Relaxed structures from a DFT study of self-trapped holes (a peroxide at charge +2) in amorphous In-Ga-Zn oxide (In:Ga:Zn = 1:1:2)

They can include metastable forms and reference structures, such as a clean host or a free molecule. Learned potentials proposed many of the starting structures, and made any amorphous part.

A periodic cell (Ga18In18O90Zn36, charge +2), relaxed in r2SCAN:
162
Lattice="12.7268 0 0 0 12.7268 0 0 0 12.7268" pbc="T T T"
O 5.299 10.023 0.091
In 4.485 2.455 0.436
Zn 10.521 9.736 0.464
O 4.449 0.32 0.59
Ga 10.607 2.383 0.735
O 3.572 6.256 0.734
Ga 2.152 5.026 0.767
O 11.192 0.475 0.888
Zn 7.81 0.979 0.901
O 12.126 8.58 0.941
In 5.709 5.823 0.968
Zn 0.513 0.363 1.136
O 7.868 4.961 1.072
Ga 9.668 5.457 1.128
O 10.966 4.136 1.338
Zn 8.002 10.866 1.284
O 1.164 11.369 1.292
O 0.642 2.178 1.584
Zn 2.62 7.84 1.594
O 6.406 2.007 1.762
In 5.333 9.576 2.215
O 10.725 10.7 2.2
O 8.636 12.457 2.253
O 5.847 7.589 2.397
O 3.807 2.422 2.534
Zn 7.13 3.67 2.513
O 1.589 4.704 2.458
O 6.167 11.417 2.469
Ga 10.49 12.605 2.543
O 9.457 6.549 2.578
O 3.319 9.722 2.643
In 4.988 0.539 2.654
O 10.414 1.963 2.709
O 8.155 9.353 2.722
In 12.459 3.769 2.814
Ga 2.191 11.192 2.761
O 5.607 4.889 2.876
Zn 7.787 7.455 2.892
Zn 12.656 8.743 2.865
Zn 1.99 1.889 3.088
O 1.595 7.697 3.238
O 2.866 0.051 3.323
Ga 9.817 9.743 3.49
Ga 10.664 6.616 3.943
O 11.046 8.417 3.91
O 0.923 10.37 3.934
O 12.149 5.542 3.965
In 4.292 3.659 4.13
O 8.263 3.826 4.053
Zn 1.561 5.864 4.067
O 11.575 12.626 4.072
Ga 9.437 2.46 4.153
In 7.432 11.825 4.17
In 5.161 6.62 4.278
O 0.678 2.65 4.422
O 3.465 5.503 4.641
O 5.623 0.439 4.662
O 8.319 0.995 4.662
In 2.544 9.068 4.684
O 7.205 6.893 4.815
O 9.196 10.755 4.901
Ga 12.529 11.39 5.041
O 4.513 8.453 5.053
Zn 12.089 1.457 5.238
Zn 3.633 0.14 5.267
Zn 8.081 5.18 5.417
O 6.591 10.329 5.416
Zn 6.763 1.929 5.451
O 3.281 2.097 5.534
O 10.015 5.929 5.52
O 5.746 3.521 5.636
Zn 7.458 8.66 5.568
O 3.449 10.967 5.576
O 10.442 2.473 5.746
O 1.105 5.2 6.106
Ga 4.921 10.017 6.077
O 11.766 10.079 6.076
O 0.614 12.694 6.082
Zn 11.928 5.505 6.164
Zn 9.325 0.811 6.299
O 1.596 8.257 6.326
In 1.691 3.22 6.383
In 9.844 10.371 6.906
Zn 4.653 2.713 7.036
O 8.759 8.561 6.989
Ga 0.02 8.845 6.978
Zn 2.101 6.537 7.103
O 7.939 1.885 7.214
Zn 9.653 6.716 7.249
O 10.39 12.323 7.16
O 11.714 7.313 7.29
O 8.36 5.004 7.404
Zn 9.442 3.328 7.547
O 3.936 6.543 7.649
O 0.342 2.202 7.667
Ga 0.692 0.4 7.829
O 11.199 4.571 7.928
O 5.119 9.643 7.852
O 5.267 1.09 7.957
O 3.142 3.56 7.981
Ga 7.043 1.035 8.574
Ga 4.022 5.047 8.638
Zn 4.946 7.883 8.608
O 0.251 9.61 8.641
O 2.236 0.044 8.874
Zn 10.405 0.216 8.887
O 5.7 4.282 8.864
Ga 7.242 5.292 8.863
O 6.756 7.068 8.864
O 1.116 6.65 8.98
O 7.372 11.997 8.967
O 10.178 2.229 9.064
Ga 11.894 6.95 9.123
In 8.292 8.479 9.083
Zn 5.893 10.757 9.136
O 9.734 10.13 9.187
O 9.879 7.108 9.259
In 12.079 2.939 9.441
O 11.448 5.055 9.357
O 12.405 12.618 9.365
In 4.123 0.504 9.53
In 1.65 8.567 9.803
Zn 11.473 9.762 9.967
O 7.178 1.897 10.187
O 3.7 8.3 10.192
O 7.04 9.601 10.303
Ga 1.287 12.142 10.335
O 1.024 3.507 10.442
O 8.171 4.656 10.391
O 3.393 5.292 10.388
Zn 5.811 3.211 10.469
Zn 1.354 5.484 10.524
Zn 2.918 3.357 10.636
O 4.713 11.558 10.633
O 9.692 0.077 10.674
Zn 9.032 2.016 10.69
Zn 9.679 5.768 10.652
O 12.295 7.988 10.672
In 8.374 11.219 10.77
O 4.251 2.042 10.87
O 1.836 10.494 10.855
Zn 4.092 6.812 11.481
In 11.528 0.121 11.589
Zn 3.728 9.743 11.579
O 11.545 2.327 11.717
O 11.667 10.7 11.723
O 0.935 0.485 11.795
O 5.94 7.112 12.099
Zn 6.835 8.767 12.05
Zn 7.682 3.94 12.167
Zn 0.787 2.591 12.272
O 5.699 3.981 12.345
O 0.883 5.781 12.364
O 10.282 6.304 12.351
Ga 5.458 11.871 12.353
O 7.262 12.194 12.414
Zn 12.112 6.984 12.469
O 8.683 9.788 12.49
O 2.392 8.69 12.647
In 0.72 9.902 12.637
O 8.881 2.361 12.661
O 2.639 3.422 12.673

A periodic cell (Ga18In18O90Zn36, charge +2), relaxed in HSE06:
162
Lattice="12.7268 0 0 0 12.7268 0 0 0 12.7268" pbc="T T T"
O 5.305 10.029 0.081
In 4.502 2.454 0.46
Zn 10.54 9.746 0.451
O 4.471 0.328 0.594
O 3.582 6.269 0.735
Ga 10.597 2.367 0.753
Ga 2.173 5.038 0.768
O 11.196 0.468 0.885
Zn 7.808 0.963 0.905
O 12.154 8.601 0.93
In 5.709 5.825 0.964
Zn 0.498 0.365 1.139
O 7.88 4.956 1.066
Ga 9.674 5.442 1.156
Zn 8.012 10.852 1.264
O 1.174 11.38 1.307
O 10.96 4.109 1.382
O 0.642 2.183 1.604
Zn 2.629 7.856 1.592
O 6.406 1.998 1.766
In 5.32 9.589 2.191
O 10.717 10.702 2.189
O 8.625 12.429 2.248
O 5.831 7.612 2.387
Zn 7.125 3.677 2.504
O 1.593 4.735 2.454
O 6.154 11.411 2.471
Ga 10.474 12.597 2.537
O 3.824 2.428 2.553
O 9.449 6.549 2.581
In 4.995 0.54 2.657
O 10.347 1.913 2.688
O 8.164 9.353 2.696
O 3.326 9.737 2.652
In 12.49 3.805 2.812
Ga 2.197 11.2 2.773
O 5.611 4.905 2.861
Zn 7.778 7.468 2.89
Zn 12.663 8.752 2.864
Zn 2.002 1.901 3.11
O 1.605 7.72 3.242
O 2.873 0.058 3.318
Ga 9.814 9.746 3.474
Ga 10.655 6.634 3.939
O 11.046 8.427 3.887
O 12.143 5.561 3.967
O 0.934 10.392 3.95
Ga 9.398 2.417 4.141
In 4.31 3.671 4.13
O 8.243 3.793 4.057
Zn 1.588 5.886 4.068
O 11.571 12.61 4.061
In 7.42 11.787 4.162
In 5.157 6.648 4.254
O 0.66 2.675 4.418
O 3.495 5.509 4.617
O 5.607 0.415 4.656
O 8.291 0.948 4.655
In 2.54 9.084 4.692
O 7.183 6.902 4.797
O 9.178 10.712 4.903
O 4.485 8.443 5.067
Ga 12.531 11.403 5.054
Zn 12.073 1.462 5.193
Zn 3.637 0.136 5.257
Zn 8.08 5.19 5.389
O 6.577 10.302 5.399
Zn 6.751 1.889 5.462
O 3.241 2.103 5.53
O 9.986 5.955 5.491
O 5.724 3.473 5.631
Zn 7.476 8.65 5.595
O 3.446 10.961 5.585
O 10.413 2.425 5.715
O 0.572 0.003 6.103
O 1.132 5.213 6.092
Zn 11.947 5.519 6.118
Ga 4.914 10.005 6.074
O 11.784 10.088 6.087
Zn 9.31 0.779 6.285
O 1.601 8.273 6.328
In 1.681 3.239 6.389
In 9.858 10.333 6.898
Zn 4.619 2.69 7.03
O 8.782 8.535 7.002
Ga 0.034 8.858 6.995
Zn 2.11 6.558 7.108
O 7.938 1.855 7.217
O 10.331 12.281 7.178
Zn 9.676 6.619 7.281
O 11.735 7.334 7.293
O 8.302 4.979 7.382
Zn 9.428 3.312 7.532
O 0.352 2.258 7.714
O 3.939 6.538 7.671
Ga 0.698 0.454 7.839
O 11.022 4.727 7.789
O 5.127 9.645 7.846
O 5.257 1.088 7.984
O 3.136 3.574 7.969
Ga 7.037 1.033 8.583
Ga 4.021 5.039 8.643
Zn 4.956 7.886 8.602
O 0.272 9.617 8.655
O 2.23 0.066 8.889
Zn 10.423 0.234 8.875
O 5.692 4.29 8.886
Ga 7.233 5.288 8.861
O 6.774 7.069 8.877
O 1.137 6.657 8.994
O 7.363 12.004 8.992
O 10.207 2.247 9.062
O 11.532 4.981 9.135
Ga 11.913 6.911 9.103
In 8.32 8.459 9.072
Zn 5.9 10.749 9.141
O 9.74 10.097 9.193
O 9.902 7.07 9.282
O 12.408 12.655 9.361
In 4.112 0.509 9.546
In 12.091 2.927 9.515
In 1.645 8.569 9.814
Zn 11.48 9.737 9.971
O 7.196 1.92 10.175
O 3.688 8.303 10.197
O 7.067 9.588 10.283
Ga 1.269 12.141 10.328
O 8.16 4.683 10.405
O 3.405 5.285 10.396
Zn 5.806 3.203 10.474
O 1.027 3.511 10.501
Zn 1.381 5.488 10.535
O 4.713 11.57 10.633
O 9.705 0.063 10.665
Zn 9.045 1.998 10.689
Zn 2.928 3.368 10.69
Zn 9.607 5.84 10.726
O 12.296 7.958 10.653
In 8.384 11.209 10.755
O 4.25 2.036 10.88
O 1.828 10.502 10.851
Zn 4.106 6.817 11.477
In 11.521 0.117 11.595
Zn 3.721 9.758 11.569
O 11.541 2.319 11.727
O 11.692 10.704 11.713
O 0.916 0.474 11.795
Zn 6.829 8.773 12.027
O 5.951 7.107 12.11
Zn 7.682 3.924 12.173
Zn 0.794 2.584 12.308
Ga 5.467 11.877 12.348
O 5.702 3.97 12.362
O 0.906 5.793 12.374
O 10.31 6.287 12.394
O 7.267 12.185 12.398
Zn 12.134 6.999 12.47
O 8.704 9.794 12.465
In 0.737 9.934 12.647
O 8.885 2.349 12.66
O 2.662 3.422 12.712
O 2.393 8.722 12.656

A periodic cell (Ga18In18O90Zn36, charge +1, net moment 1 μB), relaxed in r2SCAN:
162
Lattice="12.7268 0 0 0 12.7268 0 0 0 12.7268" pbc="T T T"
O 5.294 10.034 0.078
In 4.474 2.459 0.428
Zn 10.529 9.736 0.454
O 4.454 0.323 0.579
O 3.557 6.241 0.746
Ga 10.589 2.389 0.756
Ga 2.133 5.014 0.768
O 11.183 0.433 0.896
Zn 7.805 0.975 0.898
O 12.137 8.59 0.934
In 5.7 5.829 0.967
Zn 0.49 0.365 1.123
O 7.848 4.976 1.081
Ga 9.643 5.5 1.141
Zn 8.007 10.861 1.273
O 1.158 11.372 1.284
O 10.916 4.158 1.381
O 0.629 2.181 1.583
Zn 2.595 7.824 1.59
O 6.404 2.003 1.771
In 5.303 9.585 2.192
O 10.713 10.681 2.209
O 8.628 12.444 2.253
O 5.822 7.603 2.399
O 3.806 2.426 2.524
Zn 7.134 3.675 2.507
O 1.564 4.717 2.467
O 6.148 11.417 2.46
Ga 10.488 12.582 2.541
In 4.985 0.54 2.647
O 9.414 6.589 2.587
O 10.407 1.943 2.697
O 8.136 9.383 2.746
O 3.301 9.734 2.655
In 12.444 3.774 2.81
Ga 2.17 11.201 2.761
O 5.614 4.893 2.874
Zn 7.753 7.486 2.92
Zn 12.648 8.755 2.85
Zn 1.983 1.897 3.058
O 1.583 7.692 3.238
O 2.86 0.057 3.317
Ga 9.807 9.746 3.511
Ga 10.625 6.639 3.942
O 11.05 8.428 3.906
O 0.906 10.372 3.934
O 12.092 5.529 3.994
Ga 9.422 2.443 4.13
In 4.32 3.649 4.123
O 8.263 3.821 4.055
Zn 1.574 5.866 4.08
O 11.558 12.605 4.086
In 7.421 11.794 4.159
In 5.143 6.631 4.28
O 0.682 2.652 4.408
O 8.306 0.976 4.642
O 3.481 5.485 4.625
O 5.618 0.427 4.658
In 2.522 9.075 4.684
O 7.165 6.905 4.832
O 9.19 10.757 4.929
O 4.481 8.451 5.066
Ga 12.505 11.366 5.063
Zn 12.122 1.441 5.236
Zn 3.628 0.141 5.26
Zn 8.057 5.186 5.424
O 6.576 10.315 5.418
Zn 6.762 1.906 5.453
O 3.306 2.101 5.521
O 9.916 6.011 5.493
O 5.773 3.515 5.632
Zn 7.449 8.65 5.623
O 3.439 10.974 5.583
O 10.444 2.408 5.704
O 1.154 5.226 6.054
Zn 11.929 5.464 6.082
Ga 4.904 10.011 6.081
O 11.743 10.047 6.09
O 0.614 12.667 6.085
Zn 9.329 0.757 6.257
In 1.72 3.244 6.346
O 1.578 8.245 6.31
Zn 4.672 2.734 7.039
O 8.75 8.567 7.03
Ga 12.725 8.801 6.988
In 9.835 10.37 6.951
Zn 2.108 6.544 7.123
O 7.964 1.861 7.197
O 10.387 12.32 7.185
Zn 9.672 6.708 7.26
O 11.729 7.244 7.305
O 8.35 4.992 7.416
Zn 9.441 3.313 7.482
O 11.243 4.327 7.516
O 0.375 2.201 7.599
O 3.957 6.548 7.65
Ga 0.706 0.408 7.83
O 5.113 9.639 7.855
O 5.289 1.112 7.963
O 3.163 3.586 7.955
Ga 7.069 1.037 8.576
Zn 4.967 7.877 8.627
O 0.269 9.611 8.619
Ga 4.023 5.064 8.664
O 2.25 0.047 8.874
Zn 10.465 0.325 8.873
O 5.711 4.31 8.902
Ga 7.282 5.291 8.908
O 6.769 7.062 8.904
O 1.149 6.65 8.968
O 7.38 11.993 8.953
O 10.21 2.294 9.071
In 8.333 8.435 9.142
Zn 5.91 10.75 9.128
In 12.072 3.221 9.224
Ga 11.901 6.886 9.164
O 9.746 10.107 9.218
O 9.882 7.037 9.251
O 12.418 12.573 9.338
In 4.13 0.519 9.525
In 1.651 8.55 9.794
O 11.672 5.195 9.929
Zn 11.509 9.776 9.96
O 7.211 1.909 10.179
O 3.706 8.304 10.195
O 7.057 9.607 10.302
Ga 1.283 12.141 10.327
O 1.036 3.395 10.385
O 8.229 4.655 10.423
O 3.343 5.298 10.392
Zn 5.827 3.201 10.474
Zn 1.189 5.406 10.52
O 9.693 0.111 10.644
Zn 2.921 3.376 10.648
O 4.727 11.57 10.617
Zn 9.073 2.078 10.695
Zn 9.863 5.63 10.682
O 12.334 8.032 10.676
O 1.848 10.494 10.846
In 8.403 11.228 10.753
O 4.258 2.05 10.872
Zn 4.044 6.803 11.487
In 11.518 0.157 11.579
Zn 3.725 9.748 11.567
O 11.666 10.724 11.72
O 0.924 0.477 11.788
O 11.508 2.336 11.801
Zn 6.825 8.768 12.036
O 5.902 7.128 12.107
Zn 0.742 2.582 12.218
Zn 7.684 3.959 12.174
O 5.695 3.983 12.35
Ga 5.466 11.879 12.337
O 0.871 5.783 12.386
O 10.229 6.4 12.401
Zn 12.09 6.981 12.447
O 7.27 12.195 12.403
O 8.688 9.792 12.486
In 0.719 9.904 12.617
O 8.858 2.369 12.678
O 2.614 3.409 12.676
O 2.405 8.702 12.659

A periodic cell (Ga18In18O90Zn36, charge +1, net moment 1 μB), relaxed in HSE06:
162
Lattice="12.7268 0 0 0 12.7268 0 0 0 12.7268" pbc="T T T"
O 5.295 10.041 0.074
In 4.485 2.464 0.439
Zn 10.543 9.747 0.445
O 4.474 0.339 0.579
O 3.563 6.244 0.744
Ga 10.579 2.374 0.778
Ga 2.147 5.017 0.762
O 11.186 0.417 0.904
Zn 7.8 0.968 0.907
O 12.158 8.607 0.927
In 5.697 5.829 0.965
Zn 0.477 0.365 1.127
O 7.856 4.979 1.079
Ga 9.65 5.488 1.151
Zn 8.013 10.85 1.262
O 1.169 11.379 1.296
O 10.906 4.133 1.426
O 0.629 2.184 1.595
Zn 2.604 7.827 1.586
O 6.406 2.004 1.782
In 5.292 9.597 2.177
O 10.696 10.679 2.203
O 8.614 12.422 2.256
O 5.807 7.622 2.396
O 3.821 2.436 2.533
Zn 7.14 3.688 2.505
O 1.575 4.735 2.459
O 6.134 11.415 2.459
Ga 10.47 12.573 2.542
In 4.991 0.547 2.643
O 9.407 6.579 2.59
O 10.35 1.898 2.685
O 8.137 9.374 2.729
O 3.311 9.747 2.671
In 12.473 3.803 2.802
Ga 2.176 11.205 2.77
O 5.623 4.911 2.865
Zn 7.745 7.487 2.911
Zn 12.653 8.757 2.85
Zn 1.994 1.911 3.066
O 1.594 7.708 3.237
O 2.867 0.063 3.306
Ga 9.798 9.744 3.5
Ga 10.623 6.649 3.93
O 11.045 8.432 3.887
O 0.914 10.384 3.945
O 12.093 5.548 3.975
Ga 9.399 2.412 4.13
In 4.338 3.661 4.117
O 8.258 3.8 4.069
Zn 1.605 5.88 4.073
In 7.408 11.776 4.148
O 11.546 12.581 4.083
In 5.149 6.654 4.269
O 0.667 2.669 4.401
O 5.602 0.412 4.646
O 8.286 0.942 4.642
O 3.513 5.49 4.604
In 2.519 9.083 4.688
O 7.162 6.916 4.825
O 9.162 10.714 4.933
O 4.458 8.439 5.085
Ga 12.505 11.365 5.072
Zn 3.629 0.135 5.241
Zn 12.11 1.435 5.194
Zn 8.085 5.2 5.412
O 6.548 10.308 5.391
Zn 6.752 1.875 5.455
O 3.278 2.107 5.507
O 9.926 6.035 5.489
O 5.755 3.476 5.624
Zn 7.46 8.668 5.618
O 3.427 10.966 5.59
O 10.43 2.375 5.686
O 1.174 5.229 6.04
Zn 11.953 5.501 6.044
Ga 4.892 10.004 6.08
O 11.747 10.044 6.099
O 0.583 12.68 6.097
Zn 9.32 0.749 6.253
In 1.719 3.254 6.339
O 1.565 8.243 6.294
In 9.841 10.359 6.947
Zn 4.644 2.709 7.026
O 8.748 8.578 7.038
Ga 0 8.795 6.993
Zn 2.112 6.556 7.128
O 7.952 1.839 7.203
O 10.339 12.298 7.203
Zn 9.675 6.731 7.256
O 11.738 7.229 7.307
O 11.277 4.261 7.431
O 8.367 4.996 7.424
Zn 9.4 3.29 7.502
O 0.406 2.227 7.622
O 3.956 6.546 7.666
Ga 0.717 0.433 7.832
O 3.166 3.602 7.933
O 5.12 9.647 7.85
O 5.275 1.111 7.991
Ga 7.057 1.035 8.59
Zn 4.968 7.884 8.616
O 0.269 9.592 8.623
Ga 4.029 5.058 8.664
O 2.247 0.052 8.887
Zn 10.481 0.327 8.875
O 5.72 4.334 8.919
Ga 7.293 5.304 8.916
O 6.785 7.073 8.903
O 1.155 6.661 8.973
O 7.368 12.002 8.981
O 10.23 2.301 9.078
In 8.343 8.438 9.142
Zn 5.906 10.751 9.139
In 12.081 3.228 9.232
Ga 11.911 6.881 9.167
O 9.745 10.097 9.22
O 9.891 7.047 9.25
O 12.423 12.586 9.324
In 4.114 0.528 9.543
In 1.643 8.548 9.805
O 11.686 5.19 9.908
Zn 11.508 9.768 9.966
O 7.227 1.933 10.17
O 3.691 8.307 10.198
O 7.069 9.604 10.295
Ga 1.262 12.135 10.32
O 1.03 3.381 10.405
O 8.235 4.678 10.431
O 3.342 5.293 10.386
Zn 5.825 3.202 10.472
Zn 1.166 5.396 10.521
O 9.704 0.095 10.646
O 4.721 11.586 10.622
Zn 9.086 2.057 10.707
Zn 2.918 3.39 10.68
Zn 9.883 5.639 10.682
O 12.339 8.026 10.673
O 1.832 10.495 10.84
In 8.403 11.225 10.75
O 4.257 2.057 10.872
Zn 4.05 6.797 11.476
In 11.509 0.155 11.596
Zn 3.715 9.756 11.562
O 11.686 10.731 11.716
O 0.904 0.462 11.786
O 11.496 2.32 11.83
Zn 6.812 8.769 12.021
O 5.902 7.123 12.118
Zn 0.733 2.57 12.229
Zn 7.691 3.964 12.174
Ga 5.47 11.884 12.336
O 5.699 3.976 12.362
O 0.886 5.787 12.392
O 10.257 6.37 12.418
O 7.269 12.193 12.394
Zn 12.104 6.99 12.451
O 8.701 9.803 12.469
In 0.73 9.928 12.627
O 8.857 2.364 12.685
O 2.627 3.405 12.696
O 2.404 8.733 12.673

A periodic cell (Ga18In18O90Zn36), relaxed in r2SCAN:
162
Lattice="12.7268 0 0 0 12.7268 0 0 0 12.7268" pbc="T T T"
O 5.305 10.033 0.043
In 4.439 2.456 0.384
Zn 10.539 9.743 0.423
O 4.457 0.322 0.533
Ga 10.559 2.388 0.745
O 3.562 6.236 0.745
Ga 2.14 5.008 0.767
O 11.18 0.41 0.868
Zn 7.797 0.962 0.867
O 12.143 8.606 0.918
In 5.698 5.833 0.954
Zn 0.478 0.361 1.079
O 7.83 4.98 1.075
Ga 9.621 5.522 1.172
Zn 8.014 10.851 1.225
O 1.171 11.373 1.251
O 10.882 4.164 1.375
O 0.626 2.174 1.562
Zn 2.57 7.816 1.572
O 6.399 1.996 1.747
In 5.294 9.589 2.158
O 10.717 10.669 2.192
O 8.627 12.428 2.212
O 5.801 7.608 2.389
O 6.136 11.425 2.406
O 3.793 2.422 2.486
Zn 7.114 3.668 2.493
O 1.559 4.715 2.463
Ga 10.489 12.567 2.51
In 4.979 0.54 2.611
O 9.383 6.595 2.624
O 3.296 9.726 2.646
O 10.378 1.927 2.651
O 8.132 9.391 2.713
Ga 2.167 11.197 2.736
In 12.439 3.764 2.758
Zn 12.629 8.776 2.829
O 5.592 4.887 2.854
Zn 7.727 7.504 2.938
Zn 1.971 1.887 3.031
O 1.557 7.683 3.224
O 2.859 0.054 3.292
Ga 9.796 9.752 3.498
O 11.045 8.438 3.897
O 0.899 10.385 3.915
O 8.246 3.823 4.032
O 12.032 5.482 3.978
Ga 10.597 6.66 3.984
O 11.576 12.614 4.044
Ga 9.392 2.433 4.081
In 4.318 3.627 4.099
Zn 1.563 5.859 4.078
In 7.411 11.775 4.11
In 5.102 6.624 4.259
O 0.683 2.666 4.379
O 5.603 0.413 4.627
O 8.278 0.964 4.586
O 3.463 5.449 4.613
In 2.48 9.07 4.68
O 7.109 6.895 4.819
O 9.195 10.799 4.895
O 4.415 8.413 5.077
Ga 12.509 11.391 5.054
Zn 3.631 0.131 5.237
Zn 12.119 1.455 5.204
O 6.53 10.252 5.287
Zn 6.755 1.883 5.44
Zn 8.025 5.198 5.416
O 3.316 2.093 5.498
O 9.839 6.049 5.496
O 10.43 2.383 5.626
O 5.772 3.501 5.606
Zn 7.43 8.612 5.647
O 3.425 10.968 5.568
Zn 11.88 5.131 5.942
O 1.129 5.21 6.029
Ga 4.889 9.987 6.037
O 11.751 10.084 6.084
O 0.608 12.704 6.078
Zn 9.33 0.723 6.181
In 1.748 3.242 6.318
O 1.539 8.253 6.311
In 9.831 10.374 6.936
Zn 4.693 2.756 7.04
O 8.712 8.643 7.015
Ga 12.714 8.854 7.031
Zn 2.027 6.548 7.138
O 7.975 1.821 7.154
O 10.378 12.328 7.174
Zn 9.48 3.294 7.403
O 8.276 4.918 7.394
Zn 9.88 6.321 7.402
O 11.68 7.395 7.441
O 0.338 2.266 7.548
O 11.083 4.534 7.53
O 3.905 6.55 7.637
Ga 0.682 0.477 7.822
O 5.135 9.624 7.809
O 5.294 1.111 7.933
O 3.163 3.58 7.946
Ga 7.08 1.024 8.544
Zn 4.963 7.864 8.591
O 0.35 9.72 8.625
Ga 4 5.077 8.661
Zn 10.479 0.403 8.831
O 2.237 0.098 8.853
O 5.685 4.305 8.889
Ga 7.272 5.272 8.904
O 6.748 7.039 8.892
O 7.386 11.98 8.914
O 1.153 6.664 8.991
O 10.234 2.345 9.058
In 12.024 3.457 9.093
In 8.353 8.395 9.066
Zn 5.928 10.725 9.096
Ga 11.892 6.911 9.229
O 9.77 10.093 9.214
O 9.838 6.97 9.306
O 12.411 12.591 9.314
In 4.134 0.516 9.494
In 1.67 8.571 9.775
Zn 11.546 9.83 9.924
O 7.201 1.906 10.144
O 11.742 5.3 10.163
O 3.723 8.312 10.177
O 0.994 3.403 10.317
O 7.086 9.584 10.252
Ga 1.276 12.151 10.296
O 8.224 4.635 10.429
O 3.334 5.295 10.392
Zn 5.815 3.193 10.457
O 9.683 0.134 10.596
Zn 2.872 3.365 10.58
Zn 1.148 5.415 10.567
O 4.749 11.571 10.575
Zn 9.07 2.117 10.652
O 12.364 8.108 10.695
In 8.437 11.208 10.696
O 4.229 2.058 10.837
Zn 9.853 5.623 10.757
O 1.884 10.529 10.846
In 11.503 0.19 11.54
Zn 4.038 6.804 11.471
Zn 3.732 9.754 11.552
O 11.675 10.759 11.701
O 0.915 0.498 11.755
O 11.485 2.35 11.826
Zn 6.841 8.757 11.982
O 5.897 7.131 12.094
Zn 0.709 2.593 12.152
Zn 7.667 3.947 12.177
O 5.679 3.976 12.334
Ga 5.482 11.877 12.298
O 0.889 5.835 12.434
Zn 12.071 6.983 12.434
O 8.701 9.788 12.448
O 7.283 12.185 12.36
O 10.194 6.461 12.456
O 2.579 3.411 12.636
O 2.415 8.706 12.645
In 0.72 9.903 12.58
O 8.835 2.363 12.651

A periodic cell (Ga18In18O90Zn36, charge +1, net moment 1 μB), relaxed in HSE06:
162
Lattice="12.7268 0 0 0 12.7268 0 0 0 12.7268" pbc="T T T"
O 2.608 3.392 0.008
In 4.475 2.448 0.424
O 4.475 0.329 0.545
Zn 10.721 9.87 0.503
Ga 10.575 2.391 0.747
Ga 2.09 4.97 0.845
O 11.181 0.442 0.931
Zn 7.811 0.954 0.88
In 5.633 5.793 0.933
O 3.505 6.176 0.924
O 7.836 5.003 1.029
O 12.215 8.621 1.039
Zn 0.518 0.265 1.072
Ga 9.634 5.515 1.108
Zn 8.111 10.852 1.22
O 1.225 11.268 1.205
O 10.907 4.169 1.348
O 0.651 2.089 1.592
Zn 2.611 7.847 1.663
O 6.411 1.99 1.75
In 5.305 9.619 2.094
O 10.805 10.701 2.328
O 8.673 12.447 2.257
Zn 7.154 3.685 2.437
O 5.808 7.64 2.361
O 6.163 11.426 2.418
O 3.84 2.428 2.536
O 1.455 4.649 2.513
In 5.01 0.534 2.615
O 9.366 6.564 2.576
Ga 10.528 12.585 2.583
O 10.498 2.031 2.746
O 8.18 9.382 2.704
O 3.341 9.72 2.689
Ga 2.193 11.179 2.712
In 12.379 3.622 2.799
O 5.638 4.91 2.864
Zn 7.727 7.498 2.899
Zn 12.65 8.817 2.922
Zn 2.008 1.886 3.044
O 2.897 0.032 3.284
O 1.588 7.701 3.307
Ga 9.814 9.738 3.531
Ga 10.577 6.619 3.895
O 11.015 8.381 3.937
O 0.936 10.414 3.942
O 8.218 3.773 4.031
O 12.027 5.466 3.969
Zn 1.617 5.846 4.045
Ga 9.413 2.438 4.146
In 4.38 3.653 4.114
In 7.452 11.775 4.11
O 11.559 12.651 4.141
In 5.11 6.688 4.212
O 0.703 2.632 4.428
O 5.638 0.435 4.627
O 8.334 0.943 4.633
O 3.515 5.465 4.599
In 2.516 9.11 4.729
O 7.13 6.851 4.839
O 9.165 10.722 4.947
O 4.435 8.416 5.136
Ga 12.535 11.41 5.077
Zn 3.67 0.15 5.226
Zn 12.127 1.468 5.3
O 6.539 10.274 5.286
O 9.963 5.767 5.41
Zn 6.767 1.84 5.477
O 3.402 2.157 5.516
Zn 7.557 4.906 5.49
O 5.881 3.583 5.628
Zn 7.415 8.633 5.611
O 3.457 10.988 5.612
O 10.43 2.451 5.72
Zn 11.899 5.297 5.917
O 1.127 5.204 5.972
Ga 4.917 10.009 6.064
O 11.755 10.074 6.053
O 0.641 12.693 6.115
Zn 9.322 0.782 6.283
In 1.775 3.245 6.322
O 1.575 8.285 6.348
Ga 12.664 8.765 6.949
In 9.872 10.357 6.945
O 11.644 7.229 7.002
O 8.755 8.55 6.98
Zn 4.739 2.843 7.086
Zn 2.062 6.545 7.083
Zn 9.557 6.682 7.082
O 7.948 1.877 7.177
O 10.351 12.309 7.196
Zn 9.582 3.42 7.409
O 8.293 4.993 7.362
O 0.401 2.254 7.57
O 11.37 4.641 7.628
O 3.892 6.572 7.68
Ga 0.751 0.466 7.846
O 5.247 9.649 7.819
O 3.179 3.666 7.908
O 5.318 1.189 7.996
Ga 7.107 1.074 8.595
Ga 11.78 6.287 8.639
Zn 4.948 7.903 8.591
O 0.17 9.53 8.595
Ga 3.96 5.128 8.74
O 2.263 0.083 8.899
Zn 10.534 0.368 8.853
O 5.676 4.391 8.925
Ga 7.288 5.321 8.926
O 0.961 6.571 8.864
O 6.801 7.099 8.909
O 10.255 2.359 9.003
O 7.443 12.039 8.984
O 9.936 6.937 9.107
In 8.417 8.401 9.11
Zn 5.998 10.787 9.099
In 12.094 3.284 9.209
O 9.79 10.033 9.208
O 12.452 12.629 9.317
In 4.125 0.575 9.517
In 1.575 8.478 9.68
Zn 11.537 9.66 10.044
O 3.622 8.338 10.098
O 7.259 2.003 10.162
O 11.724 5.19 10.165
O 7.143 9.603 10.288
Ga 1.267 12.145 10.337
O 1.031 3.366 10.4
O 8.246 4.74 10.433
O 3.214 5.377 10.426
Zn 5.81 3.221 10.457
O 9.727 0.151 10.602
Zn 1.021 5.424 10.588
O 4.779 11.622 10.556
Zn 9.135 2.1 10.672
Zn 2.9 3.464 10.736
Zn 9.9 5.719 10.714
O 1.894 10.517 10.792
In 8.495 11.222 10.77
O 4.236 2.102 10.857
O 12.684 8.291 11.038
Zn 3.674 9.851 11.418
In 11.51 0.158 11.603
Zn 3.694 6.949 11.638
Zn 6.397 8.679 11.728
O 11.783 10.805 11.703
O 0.925 0.495 11.787
O 11.484 2.31 11.812
Zn 7.686 3.956 12.141
O 5.649 7.052 12.058
Zn 0.734 2.533 12.209
Ga 5.495 11.905 12.287
O 5.692 3.961 12.36
O 10.236 6.49 12.435
O 7.284 12.203 12.375
O 0.891 5.803 12.475
Zn 12.113 7.019 12.502
In 0.799 9.736 12.506
O 8.981 10.014 12.454
O 8.856 2.372 12.679
O 2.603 8.625 12.658
O 5.264 10.061 12.721
